Relaxed structures from a DFT study of randomly placed Nb vacancies in NbSi2 (P6222); 12.2 per 100 lattice sites, or 37% of the Nb sites

They can include metastable forms, forms that only their symmetry keeps from distorting, and reference structures, such as a clean host or a free molecule. Many lattices were held, and may come from another functional. Learned potentials proposed many of the starting structures, and made any amorphous part.

A periodic cell (40 Nb and 126 Si atoms), relaxed in PBEsol with the lattice free:
166
Lattice="-11.6667 4.09 0.0517 2.3621 4.0109 -13.0365 -6.9775 -12.2844 -6.5767" pbc="T T T"
Si -12.84 -5.075 -18.932
Si -15.296 -3.468 -18.867
Nb -10.488 -6.251 -18.54
Si -8.183 -4.823 -18.473
Nb -5.848 -6.237 -18.448
Si -12.134 -5.311 -16.59
Si -11.678 -2.833 -16.456
Nb -4.648 -4.296 -16.31
Si -7.03 -2.974 -16.285
Si -2.273 -2.946 -16.331
Si -13.874 -1.512 -16.276
Si -9.309 -1.443 -16.3
Si -4.611 -1.448 -16.308
Nb -6.911 -0.098 -16.268
Si -4.923 -7.147 -16.214
Si -9.429 -6.051 -16.2
Si -7.07 -5.654 -16.206
Nb -11.608 -0.119 -16.229
Si -10.675 -4.595 -14.704
Si -14.846 -4.726 -14.509
Si -8.176 -8.809 -14.258
Si -6.439 -7.194 -14.322
Si -10.245 -7.291 -14.185
Si -8.291 -3.604 -14.165
Nb -8.034 1.975 -14.161
Nb -3.569 -6.31 -14.148
Nb -12.708 -6.12 -14.058
Si -5.905 -4.787 -14.099
Si -3.429 -3.551 -14.149
Nb -10.529 -2.107 -14.086
Nb -5.837 -2.129 -14.109
Si -8.184 -0.759 -14.124
Si -3.541 -0.74 -14.096
Si -1.016 0.515 -14.104
Nb -12.798 1.915 -14.096
Nb -3.363 1.956 -14.091
Si -12.873 -0.859 -14.029
Si -5.716 0.646 -13.965
Si -10.429 0.693 -13.995
Si -10.414 3.216 -13.962
Si -7.936 4.678 -14.037
Nb -10.381 6.003 -14.009
Si -5.698 3.139 -13.828
Si -12.827 -3.437 -13.56
Si -12.925 -7.805 -12.068
Si -15.364 -3.931 -12.087
Si -10.327 -8.606 -12.028
Nb -5.72 -6.27 -11.968
Si -8.096 -4.929 -12.019
Si -3.266 -4.895 -11.98
Nb -8.177 -2.165 -11.978
Nb -3.502 -2.193 -11.963
Nb -1.081 1.935 -11.966
Si -5.768 4.767 -12.014
Si -5.879 -3.548 -11.938
Si -10.65 -3.306 -11.86
Si -10.412 -0.634 -11.891
Si -8.102 0.51 -11.92
Si -12.787 0.564 -11.878
Si -7.952 3.305 -11.946
Si -10.475 4.58 -11.871
Si -1.179 4.618 -11.909
Si -1.188 -0.793 -11.837
Si -5.897 -0.736 -11.758
Si -3.388 0.517 -11.774
Si -3.47 3.324 -11.798
Si 1.182 3.349 -11.769
Nb -8.108 6.09 -11.83
Si -8.013 -7.575 -11.74
Si -13.384 -5.234 -11.637
Si -5.888 -8.92 -11.473
Si -4.628 1.986 -10.051
Si -9.543 -9.881 -9.99
Si -9.342 1.41 -10.016
Si -14.024 -6.854 -9.887
Si -9.423 -6.771 -9.947
Si -11.612 -5.492 -9.932
Si -11.513 2.64 -9.869
Nb -11.681 -8.201 -9.807
Si -4.565 -7.034 -9.783
Si -6.951 -5.454 -9.809
Nb -4.564 -4.246 -9.835
Nb -9.314 -4.094 -9.821
Si -2.282 -2.756 -9.769
Si -11.744 -2.641 -9.819
Si -9.206 -1.338 -9.768
Nb -9.157 3.988 -9.76
Si -6.864 -2.792 -9.738
Si -4.713 -1.573 -9.655
Si -13.831 -1.315 -9.726
Si 0.209 1.33 -9.69
Si -2.097 2.181 -9.696
Nb -11.525 0.009 -9.64
Si -6.815 5.077 -9.571
Si -9.385 6.657 -9.59
Si -6.97 2.477 -9.422
Si -16.721 -5.622 -9.262
Si -5.399 3.681 -7.953
Si -14.918 -4.719 -7.943
Si -5.934 -7.721 -7.769
Si -7.85 -0.721 -7.795
Si -3.465 -0.625 -7.774
Nb -10.504 -10.219 -7.683
Si -10.435 -7.54 -7.679
Si -12.802 -3.467 -7.706
Si -1.173 0.627 -7.73
Si -12.906 -8.813 -7.575
Si -8.262 -8.836 -7.603
Si -15.161 -7.375 -7.605
Nb -12.822 -6.167 -7.637
Nb -8.151 -6.179 -7.627
Si -5.839 -4.784 -7.649
Si -10.544 -4.746 -7.649
Si -8.034 -3.442 -7.632
Si -3.434 -3.441 -7.635
Nb -10.439 -2.041 -7.613
Nb -3.474 2.086 -7.591
Si -10.513 3.495 -7.605
Nb -15.152 -2.136 -7.55
Si -12.832 -0.632 -7.533
Si -10.208 0.688 -7.537
Nb -12.745 2.047 -7.54
Si -8.362 5.148 -7.481
Si -6.021 1.203 -7.279
Si -5.817 -0.93 -5.928
Si -8.084 0.747 -5.774
Si -8.162 3.457 -5.634
Si -10.456 4.892 -5.55
Si -5.746 -9.068 -5.493
Nb -5.792 -6.23 -5.501
Nb -10.441 -6.132 -5.458
Si -5.811 -3.4 -5.499
Nb -8.109 -2.013 -5.478
Nb -3.503 -2.03 -5.458
Nb -1.148 2.072 -5.478
Si -8.184 -7.57 -5.426
Si -8.082 -4.769 -5.447
Si -3.413 -4.793 -5.435
Si -12.756 -4.747 -5.441
Si -15.2 -3.642 -5.423
Si -10.506 -3.454 -5.418
Nb -12.783 -2.065 -5.428
Si -10.406 -0.662 -5.397
Si -12.842 0.671 -5.368
Si -3.51 0.684 -5.35
Nb -10.416 2.075 -5.359
Si -12.7 -7.489 -5.338
Si -1.208 -0.594 -5.335
Si -4.922 1.364 -3.369
Nb -4.636 -4.157 -3.251
Si -6.945 -2.825 -3.259
Si -4.715 -1.29 -3.302
Nb -9.299 4.083 -3.308
Si -11.616 -2.818 -3.242
Si -2.325 -2.75 -3.232
Si -13.928 -1.313 -3.209
Si -9.145 -1.21 -3.241
Nb -11.589 0.005 -3.196
Si -0.09 1.161 -3.239
Si -11.667 2.773 -3.208
Si -9.148 1.375 -3.116
Si -7.021 2.763 -3.064
Si -3.373 -0.646 -1.147
Si -5.762 0.559 -1.124
Si -1.121 0.647 -1.111
Si -10.405 3.333 -1.111

A periodic cell (40 Nb and 126 Si atoms), relaxed in PBEsol with the lattice free:
166
Lattice="-2.3598 4.0725 13.157 11.7777 -3.8832 6.5132 7.167 12.0492 0.0697" pbc="T T T"
Si 1.126 0.66 1.025
Si 3.448 4.26 1.235
Si 5.979 8.627 1.18
Si 9.586 6.713 2.782
Si 7.153 2.816 3.066
Si 9.479 9.492 3.237
Si 4.594 -1.305 3.337
Nb 2.309 0.074 3.304
Nb 7.02 0.052 3.27
Si -0.059 1.328 3.283
Si 4.622 1.285 3.263
Si 2.419 2.713 3.293
Si 4.949 6.668 3.284
Si 7.223 10.676 3.302
Si 2.458 5.213 3.373
Nb 7.281 8.031 3.361
Si 4.881 9.296 3.418
Si 7.487 5.536 3.889
Nb 8.196 -1.926 5.417
Si 8.297 0.722 5.427
Nb 5.921 2.109 5.39
Si 8.235 3.508 5.398
Si 5.754 4.727 5.37
Si 5.769 -0.576 5.469
Si 10.526 -0.649 5.466
Nb 1.173 1.964 5.529
Nb 10.645 2.086 5.484
Si 3.553 3.367 5.525
Si 12.95 3.532 5.465
Si 1.172 4.733 5.499
Si 10.642 4.739 5.536
Si 11.196 7.203 5.476
Si 15.3 7.468 5.542
Si 5.786 7.645 5.46
Si 13.083 8.795 5.467
Si 6.083 12.642 5.546
Si 3.555 0.801 5.601
Nb 3.57 6.162 5.559
Si 3.544 8.885 5.556
Si 8.401 11.325 5.574
Si 7.826 9.04 5.713
Si 8.254 4.917 7.541
Si 12.983 -0.774 7.587
Si 8.325 -0.552 7.628
Si 10.597 0.621 7.645
Si 5.891 0.787 7.611
Nb 13.06 2.049 7.645
Nb 8.321 2.143 7.608
Si 5.973 3.52 7.6
Si 13.04 4.83 7.613
Si 13.069 7.405 7.608
Si 8.249 7.475 7.564
Si 6.001 8.869 7.623
Si 10.588 11.379 7.64
Si 1.306 3.397 7.651
Si 15.51 3.384 7.665
Si 10.742 3.478 7.681
Si 3.504 4.739 7.701
Nb 1.205 6.138 7.687
Nb 15.413 6.079 7.712
Nb 5.864 6.184 7.68
Nb 10.639 6.212 7.682
Si 17.854 7.542 7.677
Si 3.629 7.632 7.734
Si 15.415 8.785 7.729
Si 10.677 8.915 7.672
Nb 13.062 10.135 7.746
Si 5.871 11.295 7.714
Si 8.191 12.327 7.83
Nb 6.064 14.11 7.756
Si 9.507 -1.278 9.73
Si 4.668 1.481 9.74
Nb 7.101 0.126 9.825
Nb 11.837 0.098 9.826
Si 2.494 2.777 9.833
Si 7.094 2.849 9.792
Nb 0.056 4.021 9.802
Nb 4.771 4.124 9.842
Nb 14.238 4.075 9.828
Nb 9.477 4.185 9.811
Si 7.109 5.417 9.819
Si 9.4 9.456 9.781
Si 9.535 1.475 9.899
Si 11.768 2.756 9.917
Si 2.444 5.437 9.907
Si 11.911 5.472 9.915
Si 4.689 6.789 9.946
Si 9.459 6.937 9.867
Nb 2.356 8.093 9.943
Nb 7.086 8.137 9.886
Nb 16.556 8.072 9.924
Nb 11.838 8.176 9.868
Si 14.23 9.372 9.947
Si 11.829 10.985 9.874
Si 14.141 6.78 9.951
Nb 4.773 12.097 9.975
Si 7.214 13.251 9.98
Si 4.742 9.432 10.153
Si 6.906 10.666 10.335
Si 8.594 11.619 11.715
Si 10.536 -0.418 11.994
Nb 5.897 2.135 12.025
Si 8.159 3.512 11.994
Si 3.47 3.658 12.03
Si 12.913 3.696 12.023
Nb 8.263 6.169 12.002
Nb 10.659 10.142 11.978
Si 10.705 12.829 12.002
Si 8.32 0.867 12.068
Si -1.202 3.442 12.091
Si 1.208 4.842 12.057
Si 10.581 4.769 12.096
Si 5.851 5.014 12.061
Si 1.181 7.254 12.088
Si 10.684 7.373 12.114
Si 5.878 7.622 12.147
Si 8.274 8.925 12.145
Nb 15.452 10.167 12.089
Nb 8.361 14.183 12.116
Si 13.031 8.869 12.183
Si 3.49 11.292 12.174
Si 13.061 11.418 12.156
Si 15.797 7.349 12.294
Si 3.539 8.62 12.282
Si 5.98 12.91 12.266
Si 12.545 7.27 14.015
Si 6.64 9.074 13.996
Si 10.557 0.948 14.096
Si 5.7 11.305 14.05
Si 8.312 -0.392 14.231
Nb 3.553 2.185 14.196
Si 10.646 3.609 14.226
Si 5.926 3.675 14.181
Si 8.217 4.844 14.242
Si 3.503 4.926 14.176
Si 12.992 4.947 14.249
Si 8.54 7.46 14.246
Si 10.593 8.779 14.21
Si 10.754 11.502 14.183
Si 8.286 12.786 14.23
Si 5.804 0.646 14.26
Si 1.204 3.596 14.256
Si 3.266 7.326 14.344
Si 15.458 8.865 14.279
Si 7.114 2.806 16.324
Si 11.714 5.504 16.344
Si 14.194 6.854 16.333
Si 11.904 10.807 16.3
Nb 9.375 4.155 16.433
Si 6.98 5.493 16.374
Si 9.534 6.803 16.421
Nb 7.183 8.152 16.419
Nb 11.846 8.178 16.439
Si 14.133 9.52 16.379
Nb 9.476 12.17 16.393
Si 11.861 13.458 16.448
Si 11.693 2.812 16.455
Si 16.608 10.937 16.451
Si 9.482 1.5 16.568
Si 9.525 9.539 16.631
Nb 14.242 12.187 16.55
Si 10.664 4.683 18.606
Nb 12.95 6.092 18.631
Si 13.074 8.778 18.638
Nb 15.366 10.198 18.629
Si 8.2 0.909 18.7

A periodic cell (40 Nb and 126 Si atoms), relaxed in PBEsol with the lattice free:
166
Lattice="-4.6173 0.0129 12.9215 11.8801 -4.0582 6.5813 7.0693 12.1055 0.0656" pbc="T T T"
Si 3.592 4.788 0.839
Si 1.501 0.794 0.965
Si 5.896 8.837 1.037
Nb 8.29 10.125 1.167
Si 4.747 1.486 3.148
Nb 2.377 -0.009 3.218
Si 2.154 2.524 3.168
Si 4.793 -1.227 3.255
Si 7.095 2.672 3.331
Si 7.052 5.269 3.303
Si 4.7 6.7 3.31
Si 9.459 6.757 3.325
Nb 7.085 8.064 3.318
Si 4.687 9.282 3.269
Si 7.042 10.913 3.257
Si 2.345 5.2 3.431
Nb 11.832 8.073 3.364
Si 9.432 9.337 3.354
Si 0.011 1.363 3.603
Si 3.901 3.293 4.737
Nb 8.357 -1.979 5.402
Si 3.159 1.068 5.425
Si 5.98 4.458 5.4
Nb 5.865 10.091 5.43
Si 1.155 -0.757 5.477
Si 5.975 -0.742 5.523
Si -1.298 0.723 5.539
Si 8.359 0.697 5.521
Si 8.254 3.335 5.543
Si 0.935 4.907 5.55
Nb 8.24 6.041 5.521
Si 5.82 7.354 5.466
Si 10.579 7.42 5.545
Si 15.274 7.409 5.507
Si 3.612 8.616 5.481
Nb 10.639 10.17 5.472
Si 10.724 -0.747 5.628
Si 13.022 3.335 5.617
Si 10.689 4.582 5.568
Nb 3.59 5.83 5.553
Nb 12.962 6.066 5.558
Si 8.257 8.809 5.633
Si 13.041 8.836 5.617
Si 0.638 3.153 7.25
Si 1.388 0.862 7.308
Si 3.661 -0.32 7.396
Si 6.148 0.743 7.383
Si 8.387 -0.689 7.647
Si 13.303 -0.635 7.6
Si 10.689 0.714 7.579
Nb 5.933 5.92 7.581
Si 17.743 7.316 7.583
Si 6.089 11.443 7.6
Si 15.428 3.232 7.67
Si 10.743 3.26 7.684
Si 8.271 4.638 7.701
Nb 15.338 6.025 7.72
Si 3.57 7.332 7.724
Si 13.07 7.528 7.738
Si 6.087 8.693 7.663
Si 15.392 8.713 7.658
Si 10.443 8.784 7.679
Nb 3.641 10.005 7.663
Nb 8.355 2.006 7.815
Nb 13.094 1.962 7.83
Si 12.948 4.692 7.757
Nb 10.617 6.081 7.776
Si 8.241 7.438 7.822
Si 3.702 4.429 7.884
Si 6.005 3.295 7.962
Si 4.817 1.226 9.266
Si 2.556 2.823 9.32
Si 0.05 1.331 9.54
Nb 2.48 0.138 9.618
Nb 0.175 4.086 9.626
Si 2.398 5.72 9.621
Si 7.29 10.621 9.622
Si 7.063 -2.656 9.661
Si 9.625 -1.44 9.68
Nb -2.253 -0.084 9.71
Nb 11.877 -0.053 9.811
Nb 7.182 0.031 9.847
Si 4.907 6.741 9.774
Si 4.87 9.237 9.774
Nb 14.199 3.956 9.915
Nb 9.502 4.068 9.886
Si 7.153 5.373 9.878
Nb 16.542 8.003 9.891
Nb 11.766 8.085 9.877
Si 4.823 -1.317 10.016
Si 9.623 1.325 10.004
Si 11.874 5.373 10.034
Si 14.11 6.665 9.969
Si 9.712 9.666 9.977
Si 7.035 2.71 10.128
Si 11.823 2.651 10.065
Si 9.362 6.811 10.18
Si 8.17 8.575 11.589
Nb 1.442 2.062 11.697
Si 5.836 4.523 11.743
Si 1.251 -0.628 11.768
Si -1.035 3.333 11.825
Si 3.606 3.471 11.794
Si 1.406 4.727 11.792
Si 1.321 7.481 11.762
Nb 8.332 -2.05 11.933
Si 3.725 0.519 11.855
Si -1.011 0.801 11.896
Nb 3.675 6.101 11.927
Si 5.976 7.469 11.888
Si 3.512 8.764 11.864
Si 13.115 8.77 11.944
Nb 5.994 10.139 11.898
Si 3.548 11.48 11.931
Si 10.71 -0.783 12.032
Si 8.693 3.006 12.024
Si 6.004 -0.545 12.078
Si 8.503 0.519 12.118
Si 15.316 7.344 12.051
Si 10.141 5.043 12.228
Si 13.225 3.255 12.259
Si 11.311 7.093 12.266
Si 1.339 0.681 13.92
Si 3.656 -0.831 13.958
Si -0.95 -0.597 14
Si 10.937 0.993 14.031
Nb 3.737 1.967 13.995
Si 6.165 3.263 13.963
Si 10.713 3.535 14.041
Nb 6.031 5.99 14.035
Nb 1.316 6.081 14.027
Si 13.149 7.219 14.028
Si 8.321 7.361 13.988
Si 10.757 8.744 14.007
Nb 8.366 10.028 14.002
Si 8.392 -3.446 14.13
Nb 6.064 -2.09 14.104
Si 1.208 3.376 14.069
Si 3.595 4.643 14.052
Si 8.397 4.736 14.076
Si 3.722 7.462 14.073
Si 5.977 8.72 14.081
Si 8.299 -0.69 14.331
Nb 8.471 1.963 14.284
Si 13.281 4.562 14.307
Si 6.158 0.628 14.375
Si 11.689 5.522 15.802
Si 9.81 -1.45 16.047
Si 4.936 -1.146 16.196
Nb 2.51 0.058 16.174
Si 11.976 2.74 16.218
Nb 4.855 4.015 16.219
Si 9.587 6.763 16.176
Si 9.586 9.349 16.236
Si 7.261 -2.831 16.252
Nb 9.585 4.082 16.327
Si 7.196 5.307 16.285
Nb 11.967 8.061 16.292
Si 4.87 1.398 16.36
Si 7.183 2.685 16.432
Si 14.243 6.711 16.426
Si 9.854 1.443 16.541
Nb 8.482 -1.977 18.309
Si 8.292 0.722 18.371
Si 6.076 -3.238 18.544
Si 10.878 4.659 18.461
